Relaxed crystal structures

TcIr2 (Cmcm), relaxed in r2SCAN:
{"group": "Cmcm", "cell": {"a": 2.726, "b": 14.282, "c": 4.351}, "sites": [["Tc", "4c", 0, 0.1118, 0.25], ["Ir", "4c", 0, 0.4459, 0.25], ["Ir", "4c", 0, 0.7761, 0.25]]}

Ir2Cu (P-3m1), relaxed in r2SCAN:
{"group": "P-3m1", "cell": {"a": 2.693, "c": 6.442}, "sites": [["Ir", "2d", "1/3", "2/3", 0.3303], ["Cu", "1a", 0, 0, 0]]}

Ir2Pt (P-3m1), relaxed in r2SCAN:
{"group": "P-3m1", "cell": {"a": 2.743, "c": 6.708}, "sites": [["Ir", "2d", "1/3", "2/3", 0.3403], ["Pt", "1a", 0, 0, 0]]}
